Relaxed structures from a DFT study of the reaction SiH2Br2(g) → SiH2Br* + Br* (dissociative adsorption) at the two atoms of one dimer (bare Si and bare Si) on otherwise H-covered Si(001)-2×1

They can include metastable forms, forms that only their symmetry keeps from distorting, and reference structures, such as a clean host or a free molecule. Many lattices were held, and may come from another functional. Learned potentials proposed many of the starting structures, and made any amorphous part.

A slab (2 Br, 48 H and 113 Si atoms), relaxed in r2SCAN+rVV10 with the first 64 atoms held:
163
Lattice="15.3748 0 0 0 15.3748 0 0 0 27.5" pbc="T T F"
H 1.922 0.789 6
H 5.766 0.789 6
H 9.609 0.789 6
H 13.453 0.789 6
H 1.922 3.055 6
H 5.766 3.055 6
H 9.609 3.055 6
H 13.453 3.055 6
H 1.922 4.633 6
H 5.766 4.633 6
H 9.609 4.633 6
H 13.453 4.633 6
H 1.922 6.899 6
H 5.766 6.899 6
H 9.609 6.899 6
H 13.453 6.899 6
H 1.922 8.476 6
H 5.766 8.476 6
H 9.609 8.476 6
H 13.453 8.476 6
H 1.922 10.742 6
H 5.766 10.742 6
H 9.609 10.742 6
H 13.453 10.742 6
H 1.922 12.32 6
H 5.766 12.32 6
H 9.609 12.32 6
H 13.453 12.32 6
H 1.922 14.586 6
H 5.766 14.586 6
H 9.609 14.586 6
H 13.453 14.586 6
Si 1.922 1.922 6.968
Si 5.766 1.922 6.968
Si 9.609 1.922 6.968
Si 13.453 1.922 6.968
Si 1.922 5.766 6.968
Si 5.766 5.766 6.968
Si 9.609 5.766 6.968
Si 13.453 5.766 6.968
Si 1.922 9.609 6.968
Si 5.766 9.609 6.968
Si 9.609 9.609 6.968
Si 13.453 9.609 6.968
Si 1.922 13.453 6.968
Si 5.766 13.453 6.968
Si 9.609 13.453 6.968
Si 13.453 13.453 6.968
Si 0 1.922 8.327
Si 3.844 1.922 8.327
Si 7.687 1.922 8.327
Si 11.531 1.922 8.327
Si 0 5.766 8.327
Si 3.844 5.766 8.327
Si 7.687 5.766 8.327
Si 11.531 5.766 8.327
Si 0 9.609 8.327
Si 3.844 9.609 8.327
Si 7.687 9.609 8.327
Si 11.531 9.609 8.327
Si 0 13.453 8.327
Si 3.844 13.453 8.327
Si 7.687 13.453 8.327
Si 11.531 13.453 8.327
Si 3.876 0 9.682
Si 7.654 0 9.684
Si 11.562 0 9.684
Si 15.341 0 9.684
Si 3.881 3.845 9.686
Si 7.652 3.843 9.682
Si 11.566 3.842 9.679
Si 15.345 3.843 9.682
Si 3.879 7.687 9.684
Si 7.648 7.687 9.682
Si 11.558 7.687 9.683
Si 15.344 7.687 9.682
Si 3.881 11.53 9.686
Si 7.652 11.532 9.682
Si 11.566 11.532 9.679
Si 15.345 11.531 9.682
Si 9.611 3.836 10.945
Si 9.611 11.538 10.944
Si 1.922 0 10.955
Si 9.609 -0.001 10.958
Si 1.924 3.845 10.955
Si 1.923 7.688 10.956
Si 9.602 7.687 10.954
Si 1.924 11.531 10.955
Si 5.764 0 11.123
Si 13.45 0 11.124
Si 13.454 3.84 11.119
Si 5.769 3.851 11.133
Si 5.763 7.687 11.13
Si 13.451 7.687 11.115
Si 5.769 11.523 11.133
Si 13.454 11.534 11.119
Si 1.922 1.922 12.269
Si 9.606 1.923 12.269
Si 1.924 5.766 12.27
Si 9.571 5.758 12.258
Si 1.924 9.609 12.27
Si 9.572 9.617 12.258
Si 1.922 13.453 12.268
Si 9.607 13.45 12.27
Si 5.765 1.922 12.522
Si 13.45 1.923 12.526
Si 5.783 5.772 12.541
Si 13.459 5.767 12.513
Si 5.783 9.602 12.542
Si 13.46 9.608 12.513
Si 5.765 13.452 12.522
Si 13.45 13.451 12.526
Si 11.417 5.73 13.728
Si 11.417 9.644 13.727
Si 0.109 1.922 13.761
Si 3.734 1.923 13.762
Si 7.794 1.927 13.762
Si 11.417 1.924 13.765
Si 0.109 5.764 13.762
Si 3.738 5.768 13.763
Si 7.809 5.834 13.799
Si 7.81 9.539 13.799
Si 0.109 9.611 13.763
Si 3.738 9.607 13.763
Si 7.794 13.446 13.763
Si 11.418 13.45 13.766
Si 0.109 13.453 13.761
Si 3.734 13.452 13.762
Si 10.539 7.687 14.662
Si 0.717 0 14.979
Si 3.124 0 14.979
Si 8.398 0 14.976
Si 10.806 0 14.981
Si 0.718 3.842 14.979
Si 3.125 3.846 14.979
Si 10.784 3.842 14.981
Si 8.377 3.865 14.97
Si 0.714 7.687 14.979
Si 3.122 7.687 14.983
Si 0.718 11.533 14.98
Si 3.125 11.529 14.979
Si 8.377 11.508 14.97
Si 10.784 11.531 14.982
Si 8.245 7.687 15.238
H 0.182 0 16.373
H 3.655 0 16.374
H 7.868 0 16.372
H 11.339 0.001 16.375
H 0.183 3.842 16.373
H 3.655 3.843 16.375
H 7.866 3.841 16.374
H 11.338 3.873 16.368
H 0.171 7.687 16.372
H 3.648 7.688 16.38
H 0.183 11.533 16.374
H 3.655 11.533 16.375
H 7.867 11.531 16.375
H 11.337 11.499 16.37
Br 11.769 7.685 17.054
H 9.241 9.122 17.971
H 9.147 6.618 18.191
Si 9.902 7.866 18.343
Br 10.675 8.018 20.406

A slab (2 Br, 48 H and 113 Si atoms), relaxed in r2SCAN+rVV10 with the first 64 atoms held:
163
Lattice="15.3748 0 0 0 15.3748 0 0 0 27.5" pbc="T T F"
H 1.922 0.789 6
H 5.766 0.789 6
H 9.609 0.789 6
H 13.453 0.789 6
H 1.922 3.055 6
H 5.766 3.055 6
H 9.609 3.055 6
H 13.453 3.055 6
H 1.922 4.633 6
H 5.766 4.633 6
H 9.609 4.633 6
H 13.453 4.633 6
H 1.922 6.899 6
H 5.766 6.899 6
H 9.609 6.899 6
H 13.453 6.899 6
H 1.922 8.476 6
H 5.766 8.476 6
H 9.609 8.476 6
H 13.453 8.476 6
H 1.922 10.742 6
H 5.766 10.742 6
H 9.609 10.742 6
H 13.453 10.742 6
H 1.922 12.32 6
H 5.766 12.32 6
H 9.609 12.32 6
H 13.453 12.32 6
H 1.922 14.586 6
H 5.766 14.586 6
H 9.609 14.586 6
H 13.453 14.586 6
Si 1.922 1.922 6.968
Si 5.766 1.922 6.968
Si 9.609 1.922 6.968
Si 13.453 1.922 6.968
Si 1.922 5.766 6.968
Si 5.766 5.766 6.968
Si 9.609 5.766 6.968
Si 13.453 5.766 6.968
Si 1.922 9.609 6.968
Si 5.766 9.609 6.968
Si 9.609 9.609 6.968
Si 13.453 9.609 6.968
Si 1.922 13.453 6.968
Si 5.766 13.453 6.968
Si 9.609 13.453 6.968
Si 13.453 13.453 6.968
Si 0 1.922 8.327
Si 3.844 1.922 8.327
Si 7.687 1.922 8.327
Si 11.531 1.922 8.327
Si 0 5.766 8.327
Si 3.844 5.766 8.327
Si 7.687 5.766 8.327
Si 11.531 5.766 8.327
Si 0 9.609 8.327
Si 3.844 9.609 8.327
Si 7.687 9.609 8.327
Si 11.531 9.609 8.327
Si 0 13.453 8.327
Si 3.844 13.453 8.327
Si 7.687 13.453 8.327
Si 11.531 13.453 8.327
Si 3.875 0 9.681
Si 7.654 0 9.682
Si 11.565 -0.001 9.681
Si 15.342 0 9.684
Si 3.876 3.844 9.683
Si 7.654 3.844 9.684
Si 11.563 3.845 9.683
Si 15.343 3.844 9.682
Si 3.874 7.687 9.684
Si 7.652 7.687 9.683
Si 11.562 7.686 9.684
Si 15.342 7.687 9.683
Si 3.875 11.531 9.682
Si 7.653 11.531 9.681
Si 11.566 11.532 9.679
Si 15.344 11.532 9.681
Si 9.611 11.536 10.947
Si 1.921 0.002 10.955
Si 9.611 -0.001 10.951
Si 1.921 3.845 10.956
Si 9.609 3.846 10.957
Si 1.92 7.688 10.958
Si 9.606 7.684 10.956
Si 1.921 11.531 10.956
Si 5.763 0 11.12
Si 13.452 0.001 11.124
Si 5.764 3.845 11.125
Si 13.453 3.842 11.121
Si 5.763 7.686 11.124
Si 13.451 7.687 11.123
Si 5.763 11.532 11.122
Si 13.454 11.534 11.12
Si 1.922 1.923 12.27
Si 9.613 1.92 12.263
Si 1.918 5.766 12.271
Si 9.599 5.766 12.28
Si 1.92 9.61 12.272
Si 9.609 9.613 12.256
Si 1.92 13.454 12.268
Si 9.61 13.453 12.266
Si 5.762 1.921 12.521
Si 13.451 1.923 12.525
Si 5.759 5.766 12.529
Si 13.455 5.762 12.522
Si 5.758 9.609 12.523
Si 13.459 9.613 12.517
Si 5.762 13.453 12.522
Si 13.451 13.453 12.524
Si 7.798 1.917 13.746
Si 7.797 9.615 13.745
Si 11.425 9.627 13.744
Si 0.109 1.923 13.762
Si 3.733 1.923 13.764
Si 11.419 1.924 13.765
Si 11.425 5.747 13.761
Si 0.106 5.765 13.766
Si 3.727 5.766 13.767
Si 7.785 5.756 13.779
Si 0.107 9.611 13.766
Si 3.73 9.609 13.769
Si 0.108 13.454 13.761
Si 3.732 13.454 13.761
Si 7.795 13.453 13.756
Si 11.419 13.452 13.763
Si 10.812 7.693 14.932
Si 0.716 0.001 14.979
Si 3.123 0.001 14.98
Si 8.401 0 14.974
Si 10.809 0 14.98
Si 0.716 3.843 14.984
Si 3.124 3.844 14.984
Si 8.395 3.825 14.985
Si 10.803 3.839 14.996
Si 0.706 7.688 14.984
Si 3.113 7.688 14.985
Si 8.404 7.692 14.973
Si 0.715 11.534 14.981
Si 3.122 11.534 14.982
Si 8.401 11.532 14.975
Si 10.808 11.531 14.984
H 0.181 0 16.373
H 3.657 -0.001 16.374
H 7.863 0.004 16.366
H 11.341 -0.001 16.374
H 0.181 3.839 16.377
H 3.662 3.846 16.376
H 7.842 3.776 16.366
H 11.342 3.841 16.386
H 0.175 7.689 16.377
H 3.634 7.687 16.382
H 0.184 11.539 16.376
H 3.653 11.54 16.376
H 7.862 11.533 16.366
H 11.345 11.522 16.375
Br 11.648 7.732 17.024
H 6.143 8.078 17.15
Si 7.618 7.926 17.153
H 8.221 9.116 17.799
Br 8.109 6.151 18.409

A slab (2 Br, 48 H and 113 Si atoms), relaxed in r2SCAN+rVV10 with the first 64 atoms held:
163
Lattice="15.3748 0 0 0 15.3748 0 0 0 27.5" pbc="T T F"
H 1.922 0.789 6
H 5.766 0.789 6
H 9.609 0.789 6
H 13.453 0.789 6
H 1.922 3.055 6
H 5.766 3.055 6
H 9.609 3.055 6
H 13.453 3.055 6
H 1.922 4.633 6
H 5.766 4.633 6
H 9.609 4.633 6
H 13.453 4.633 6
H 1.922 6.899 6
H 5.766 6.899 6
H 9.609 6.899 6
H 13.453 6.899 6
H 1.922 8.476 6
H 5.766 8.476 6
H 9.609 8.476 6
H 13.453 8.476 6
H 1.922 10.742 6
H 5.766 10.742 6
H 9.609 10.742 6
H 13.453 10.742 6
H 1.922 12.32 6
H 5.766 12.32 6
H 9.609 12.32 6
H 13.453 12.32 6
H 1.922 14.586 6
H 5.766 14.586 6
H 9.609 14.586 6
H 13.453 14.586 6
Si 1.922 1.922 6.968
Si 5.766 1.922 6.968
Si 9.609 1.922 6.968
Si 13.453 1.922 6.968
Si 1.922 5.766 6.968
Si 5.766 5.766 6.968
Si 9.609 5.766 6.968
Si 13.453 5.766 6.968
Si 1.922 9.609 6.968
Si 5.766 9.609 6.968
Si 9.609 9.609 6.968
Si 13.453 9.609 6.968
Si 1.922 13.453 6.968
Si 5.766 13.453 6.968
Si 9.609 13.453 6.968
Si 13.453 13.453 6.968
Si 0 1.922 8.327
Si 3.844 1.922 8.327
Si 7.687 1.922 8.327
Si 11.531 1.922 8.327
Si 0 5.766 8.327
Si 3.844 5.766 8.327
Si 7.687 5.766 8.327
Si 11.531 5.766 8.327
Si 0 9.609 8.327
Si 3.844 9.609 8.327
Si 7.687 9.609 8.327
Si 11.531 9.609 8.327
Si 0 13.453 8.327
Si 3.844 13.453 8.327
Si 7.687 13.453 8.327
Si 11.531 13.453 8.327
Si 3.876 0 9.681
Si 7.654 0 9.683
Si 11.562 0 9.683
Si 15.341 0 9.684
Si 3.881 3.845 9.686
Si 7.652 3.843 9.682
Si 11.566 3.843 9.679
Si 15.345 3.844 9.682
Si 3.879 7.687 9.684
Si 7.648 7.687 9.683
Si 11.557 7.687 9.683
Si 15.344 7.687 9.682
Si 3.881 11.53 9.686
Si 7.652 11.532 9.682
Si 11.566 11.532 9.679
Si 15.345 11.531 9.682
Si 9.611 3.837 10.944
Si 9.612 11.537 10.945
Si 1.922 0 10.955
Si 9.609 -0.002 10.955
Si 1.924 3.845 10.955
Si 1.923 7.688 10.955
Si 9.602 7.687 10.955
Si 1.924 11.53 10.955
Si 5.763 -0.001 11.121
Si 13.451 0 11.123
Si 13.454 3.842 11.119
Si 5.77 3.852 11.133
Si 5.763 7.687 11.131
Si 13.45 7.687 11.115
Si 5.769 11.523 11.133
Si 13.454 11.534 11.119
Si 1.922 1.923 12.268
Si 9.607 1.922 12.264
Si 1.923 5.767 12.27
Si 9.57 5.757 12.261
Si 1.924 9.609 12.27
Si 9.571 9.616 12.261
Si 1.922 13.453 12.269
Si 9.606 13.451 12.268
Si 5.764 1.922 12.52
Si 13.452 1.923 12.524
Si 5.783 5.772 12.544
Si 13.458 5.767 12.515
Si 5.782 9.602 12.542
Si 13.459 9.608 12.514
Si 5.765 13.452 12.522
Si 13.45 13.452 12.525
Si 11.416 5.733 13.732
Si 11.419 9.646 13.732
Si 0.109 1.922 13.761
Si 3.734 1.923 13.762
Si 7.794 1.925 13.755
Si 11.418 1.922 13.759
Si 0.108 5.765 13.763
Si 3.737 5.769 13.764
Si 7.809 5.839 13.804
Si 7.808 9.542 13.8
Si 0.109 9.61 13.762
Si 3.738 9.606 13.764
Si 7.794 13.448 13.761
Si 0.109 13.453 13.761
Si 3.734 13.452 13.762
Si 11.417 13.451 13.764
Si 10.53 7.691 14.66
Si 0.717 0 14.979
Si 3.124 0 14.978
Si 8.399 0.001 14.974
Si 10.806 0.001 14.979
Si 0.717 3.843 14.98
Si 3.124 3.846 14.979
Si 10.784 3.838 14.977
Si 8.375 3.86 14.963
Si 0.714 7.688 14.98
Si 3.122 7.688 14.984
Si 0.717 11.533 14.979
Si 3.125 11.529 14.979
Si 8.376 11.512 14.971
Si 10.782 11.535 14.982
Si 8.239 7.694 15.248
H 0.182 0 16.372
H 3.655 0 16.374
H 7.868 0.004 16.37
H 11.341 0.004 16.373
H 0.181 3.844 16.373
H 3.654 3.843 16.375
H 7.863 3.824 16.368
H 11.339 3.861 16.365
H 0.172 7.688 16.372
H 3.648 7.688 16.381
H 0.181 11.531 16.373
H 3.654 11.532 16.375
H 7.865 11.535 16.375
H 11.337 11.507 16.368
Br 11.749 7.696 17.091
H 9.496 5.666 17.246
Si 10.026 6.676 18.17
H 9.109 7.733 18.612
Br 10.915 5.681 19.923

A slab (2 Br, 48 H and 113 Si atoms), relaxed in r2SCAN+rVV10 with the first 64 atoms held:
163
Lattice="15.3748 0 0 0 15.3748 0 0 0 27.5" pbc="T T F"
H 1.922 0.789 6
H 5.766 0.789 6
H 9.609 0.789 6
H 13.453 0.789 6
H 1.922 3.055 6
H 5.766 3.055 6
H 9.609 3.055 6
H 13.453 3.055 6
H 1.922 4.633 6
H 5.766 4.633 6
H 9.609 4.633 6
H 13.453 4.633 6
H 1.922 6.899 6
H 5.766 6.899 6
H 9.609 6.899 6
H 13.453 6.899 6
H 1.922 8.476 6
H 5.766 8.476 6
H 9.609 8.476 6
H 13.453 8.476 6
H 1.922 10.742 6
H 5.766 10.742 6
H 9.609 10.742 6
H 13.453 10.742 6
H 1.922 12.32 6
H 5.766 12.32 6
H 9.609 12.32 6
H 13.453 12.32 6
H 1.922 14.586 6
H 5.766 14.586 6
H 9.609 14.586 6
H 13.453 14.586 6
Si 1.922 1.922 6.968
Si 5.766 1.922 6.968
Si 9.609 1.922 6.968
Si 13.453 1.922 6.968
Si 1.922 5.766 6.968
Si 5.766 5.766 6.968
Si 9.609 5.766 6.968
Si 13.453 5.766 6.968
Si 1.922 9.609 6.968
Si 5.766 9.609 6.968
Si 9.609 9.609 6.968
Si 13.453 9.609 6.968
Si 1.922 13.453 6.968
Si 5.766 13.453 6.968
Si 9.609 13.453 6.968
Si 13.453 13.453 6.968
Si 0 1.922 8.327
Si 3.844 1.922 8.327
Si 7.687 1.922 8.327
Si 11.531 1.922 8.327
Si 0 5.766 8.327
Si 3.844 5.766 8.327
Si 7.687 5.766 8.327
Si 11.531 5.766 8.327
Si 0 9.609 8.327
Si 3.844 9.609 8.327
Si 7.687 9.609 8.327
Si 11.531 9.609 8.327
Si 0 13.453 8.327
Si 3.844 13.453 8.327
Si 7.687 13.453 8.327
Si 11.531 13.453 8.327
Si 3.876 0 9.682
Si 7.654 0 9.683
Si 11.562 0 9.683
Si 15.341 0 9.684
Si 3.882 3.845 9.686
Si 7.653 3.843 9.682
Si 11.567 3.842 9.678
Si 15.345 3.844 9.683
Si 3.879 7.687 9.684
Si 7.649 7.687 9.683
Si 11.556 7.687 9.683
Si 15.344 7.687 9.682
Si 3.882 11.529 9.686
Si 7.652 11.532 9.681
Si 11.567 11.533 9.677
Si 15.345 11.531 9.682
Si 9.614 3.836 10.944
Si 9.612 11.54 10.941
Si 1.922 0.001 10.955
Si 9.608 0.001 10.957
Si 1.924 3.845 10.956
Si 1.923 7.687 10.955
Si 9.602 7.687 10.957
Si 1.925 11.531 10.955
Si 5.763 0.001 11.122
Si 13.45 0.001 11.124
Si 13.453 3.841 11.12
Si 5.77 3.852 11.134
Si 5.763 7.687 11.132
Si 13.449 7.687 11.116
Si 5.771 11.523 11.134
Si 13.454 11.533 11.119
Si 1.922 1.923 12.269
Si 9.606 1.923 12.269
Si 1.924 5.767 12.271
Si 9.574 5.756 12.262
Si 1.925 9.609 12.27
Si 9.57 9.621 12.256
Si 1.922 13.453 12.269
Si 9.606 13.452 12.266
Si 5.765 1.922 12.523
Si 13.449 1.923 12.526
Si 5.783 5.773 12.543
Si 13.458 5.768 12.516
Si 5.784 9.602 12.544
Si 13.457 9.607 12.515
Si 5.764 13.453 12.521
Si 13.451 13.452 12.524
Si 11.419 5.729 13.74
Si 11.414 9.641 13.73
Si 0.108 1.922 13.761
Si 3.733 1.923 13.763
Si 7.794 1.928 13.762
Si 11.416 1.925 13.766
Si 0.109 5.766 13.763
Si 3.738 5.769 13.765
Si 7.811 5.831 13.802
Si 7.812 9.537 13.802
Si 0.109 9.61 13.761
Si 3.738 9.607 13.764
Si 7.794 13.449 13.759
Si 0.108 13.453 13.761
Si 3.733 13.452 13.763
Si 11.418 13.452 13.761
Si 10.507 7.685 14.638
Si 0.716 0.001 14.979
Si 3.123 0 14.979
Si 8.399 -0.001 14.975
Si 10.806 -0.001 14.98
Si 0.717 3.843 14.98
Si 3.124 3.846 14.98
Si 10.781 3.838 14.988
Si 8.374 3.863 14.975
Si 0.716 7.689 14.98
Si 3.123 7.688 14.985
Si 0.717 11.532 14.978
Si 3.124 11.529 14.979
Si 8.375 11.512 14.967
Si 10.783 11.535 14.975
Si 8.236 7.682 15.248
H 0.181 0 16.372
H 3.654 0 16.374
H 0.18 3.844 16.373
H 3.653 3.843 16.376
H 7.862 3.838 16.378
H 11.336 3.866 16.374
H 0.176 7.688 16.373
H 3.648 7.689 16.382
H 0.181 11.53 16.372
H 3.652 11.533 16.376
H 7.866 11.542 16.373
H 11.339 11.508 16.364
H 7.868 15.371 16.371
H 11.34 15.371 16.374
Br 11.917 7.734 17.095
H 9.534 9.575 17.374
Si 10.381 8.837 18.323
H 11.167 9.686 19.234
Br 9.203 7.403 19.48

A slab (2 Br, 48 H and 113 Si atoms), relaxed in r2SCAN+rVV10 with the first 64 atoms held:
163
Lattice="15.3748 0 0 0 15.3748 0 0 0 27.5" pbc="T T F"
H 1.922 0.789 6
H 5.766 0.789 6
H 9.609 0.789 6
H 13.453 0.789 6
H 1.922 3.055 6
H 5.766 3.055 6
H 9.609 3.055 6
H 13.453 3.055 6
H 1.922 4.633 6
H 5.766 4.633 6
H 9.609 4.633 6
H 13.453 4.633 6
H 1.922 6.899 6
H 5.766 6.899 6
H 9.609 6.899 6
H 13.453 6.899 6
H 1.922 8.476 6
H 5.766 8.476 6
H 9.609 8.476 6
H 13.453 8.476 6
H 1.922 10.742 6
H 5.766 10.742 6
H 9.609 10.742 6
H 13.453 10.742 6
H 1.922 12.32 6
H 5.766 12.32 6
H 9.609 12.32 6
H 13.453 12.32 6
H 1.922 14.586 6
H 5.766 14.586 6
H 9.609 14.586 6
H 13.453 14.586 6
Si 1.922 1.922 6.968
Si 5.766 1.922 6.968
Si 9.609 1.922 6.968
Si 13.453 1.922 6.968
Si 1.922 5.766 6.968
Si 5.766 5.766 6.968
Si 9.609 5.766 6.968
Si 13.453 5.766 6.968
Si 1.922 9.609 6.968
Si 5.766 9.609 6.968
Si 9.609 9.609 6.968
Si 13.453 9.609 6.968
Si 1.922 13.453 6.968
Si 5.766 13.453 6.968
Si 9.609 13.453 6.968
Si 13.453 13.453 6.968
Si 0 1.922 8.327
Si 3.844 1.922 8.327
Si 7.687 1.922 8.327
Si 11.531 1.922 8.327
Si 0 5.766 8.327
Si 3.844 5.766 8.327
Si 7.687 5.766 8.327
Si 11.531 5.766 8.327
Si 0 9.609 8.327
Si 3.844 9.609 8.327
Si 7.687 9.609 8.327
Si 11.531 9.609 8.327
Si 0 13.453 8.327
Si 3.844 13.453 8.327
Si 7.687 13.453 8.327
Si 11.531 13.453 8.327
Si 3.876 0 9.682
Si 7.654 0 9.684
Si 11.562 0 9.683
Si 15.341 0 9.684
Si 3.881 3.845 9.686
Si 7.652 3.842 9.681
Si 11.568 3.842 9.677
Si 15.346 3.843 9.682
Si 3.878 7.688 9.684
Si 7.648 7.688 9.682
Si 11.556 7.688 9.684
Si 15.344 7.688 9.682
Si 3.883 11.529 9.686
Si 7.654 11.532 9.681
Si 11.568 11.533 9.678
Si 15.346 11.531 9.683
Si 9.613 3.833 10.939
Si 9.614 11.539 10.943
Si 1.922 0.001 10.955
Si 9.609 0 10.957
Si 1.924 3.845 10.956
Si 1.922 7.688 10.956
Si 9.6 7.689 10.957
Si 1.925 11.531 10.955
Si 5.764 0 11.122
Si 13.45 0 11.124
Si 13.455 3.841 11.119
Si 5.77 3.851 11.134
Si 5.763 7.688 11.131
Si 13.45 7.688 11.116
Si 5.771 11.523 11.134
Si 13.455 11.534 11.12
Si 1.922 1.923 12.269
Si 9.607 1.923 12.268
Si 1.922 5.767 12.272
Si 9.569 5.753 12.253
Si 1.924 9.609 12.271
Si 9.571 9.62 12.262
Si 1.922 13.453 12.269
Si 9.608 13.452 12.267
Si 5.765 1.922 12.523
Si 13.45 1.923 12.526
Si 5.781 5.773 12.542
Si 13.459 5.767 12.513
Si 5.783 9.602 12.545
Si 13.458 9.609 12.516
Si 5.766 13.453 12.522
Si 13.45 13.452 12.526
Si 11.416 5.728 13.727
Si 11.418 9.648 13.739
Si 0.108 1.922 13.761
Si 3.734 1.923 13.762
Si 7.794 1.927 13.762
Si 11.417 1.925 13.765
Si 0.107 5.766 13.766
Si 3.736 5.769 13.765
Si 7.811 5.83 13.795
Si 7.812 9.545 13.805
Si 0.109 9.611 13.764
Si 3.737 9.606 13.765
Si 7.796 13.447 13.758
Si 11.417 13.449 13.764
Si 0.109 13.453 13.761
Si 3.734 13.452 13.762
Si 10.511 7.686 14.626
Si 0.717 0 14.979
Si 3.124 0 14.978
Si 8.399 -0.001 14.974
Si 10.807 0 14.979
Si 0.717 3.842 14.98
Si 3.124 3.845 14.979
Si 10.781 3.842 14.981
Si 8.376 3.864 14.97
Si 0.715 7.689 14.982
Si 3.122 7.688 14.986
Si 0.718 11.533 14.98
Si 3.125 11.53 14.979
Si 8.375 11.516 14.975
Si 10.782 11.537 14.99
Si 8.243 7.683 15.232
H 0.182 0 16.372
H 3.655 0 16.374
H 11.34 0 16.374
H 0.182 3.841 16.375
H 3.653 3.843 16.375
H 7.866 3.845 16.375
H 11.334 3.876 16.369
H 0.173 7.689 16.374
H 3.648 7.688 16.382
H 0.183 11.534 16.375
H 3.655 11.533 16.375
H 11.342 11.513 16.374
H 7.852 11.552 16.373
H 7.868 15.373 16.369
Br 11.987 7.649 17.074
H 9.339 6.556 18.05
Si 10.285 7.569 18.544
Br 9.347 9.539 18.683
H 10.921 7.236 19.83
